Relaxed point defects in CaTiO3 (R-3)

Each is one defect in a periodic cell, named by the atoms that it adds and removes. Nearby atoms may have rearranged, and its site needn't be the most stable one. Unless it was free, the lattice is the bulk crystal's, which may come from another functional.

One O vacancy (Ca16O47Ti16), relaxed in r2SCAN+U:
79
Lattice="5.2896 9.1619 0 0 -18.3239 0 0 6.108 -10.0131" pbc="T T T"
Ca 2.614 -4.558 -9.56
Ca 5.284 9.163 -9.582
Ca 0.034 -9.143 -9.536
Ca 2.698 4.598 -9.545
O 3.18 9.194 -8.693
O 1.107 -10.929 -8.577
O 1.011 -7.293 -8.631
O 3.743 -6.282 -8.589
O 0.533 -4.606 -8.629
O 3.615 -2.745 -8.606
O 1.071 -1.751 -8.605
O 3.245 -0.059 -8.611
O 0.996 1.808 -8.6
O 3.731 2.79 -8.628
O 0.638 4.532 -8.596
O 3.657 6.461 -8.643
Ti 0.023 -12.226 -7.741
Ti 2.655 -7.584 -7.749
Ti 2.664 1.508 -7.74
Ti 5.287 6.13 -7.733
Ti 5.283 3.07 -7.256
Ti 2.691 7.706 -7.318
Ti 2.668 -1.549 -7.25
Ti 0.053 3.052 -7.241
O 2.101 -9.078 -6.384
O 1.656 -6.358 -6.388
O 1.567 -2.829 -6.379
O 2.094 0.039 -6.375
O 4.236 1.756 -6.396
O 1.696 2.744 -6.367
O 4.673 4.625 -6.389
O 4.23 10.971 -6.365
O 4.894 -4.496 -6.315
O 4.297 -1.859 -6.333
O 4.27 7.305 -6.344
Ca 0.018 -9.181 -5.471
Ca 2.719 -4.573 -5.465
Ca 2.59 4.618 -5.459
Ca 0.007 -0.004 -5.437
Ca 2.627 -7.614 -4.554
Ca 0.005 -3.088 -4.555
Ca 2.687 1.533 -4.557
Ca 5.247 -3.017 -4.467
O 1.083 -13.963 -3.611
O 1.013 -10.365 -3.629
O 3.734 -9.369 -3.6
O 0.535 -7.677 -3.638
O 3.667 -5.81 -3.617
O 1.11 -4.854 -3.638
O 3.19 -3.113 -3.608
O 0.982 -1.242 -3.605
O 3.725 -0.273 -3.623
O 0.607 1.484 -3.602
O 3.645 3.396 -3.64
O 3.194 6.092 -3.637
Ti 5.288 3.068 -2.757
Ti 0.021 -15.265 -2.736
Ti 2.653 -10.66 -2.738
Ti 2.632 -1.527 -2.729
Ti 5.284 0.016 -2.26
Ti 2.657 4.612 -2.26
Ti 2.647 -4.588 -2.248
Ti 0.006 0.008 -2.248
O 2.078 -12.137 -1.383
O 1.645 -9.423 -1.384
O 4.765 -7.577 -1.354
O 1.562 -5.873 -1.384
O 4.295 -4.885 -1.37
O 2.088 -3.015 -1.362
O 4.223 -1.283 -1.385
O 1.655 -0.313 -1.366
O 4.691 1.591 -1.399
O 1.579 3.336 -1.377
O 4.315 4.328 -1.398
O 4.205 7.904 -1.363
Ca 2.621 1.536 -0.457
Ca 0.002 -12.222 -0.441
Ca 2.675 -7.619 -0.424
Ca 0.016 -3.02 -0.411
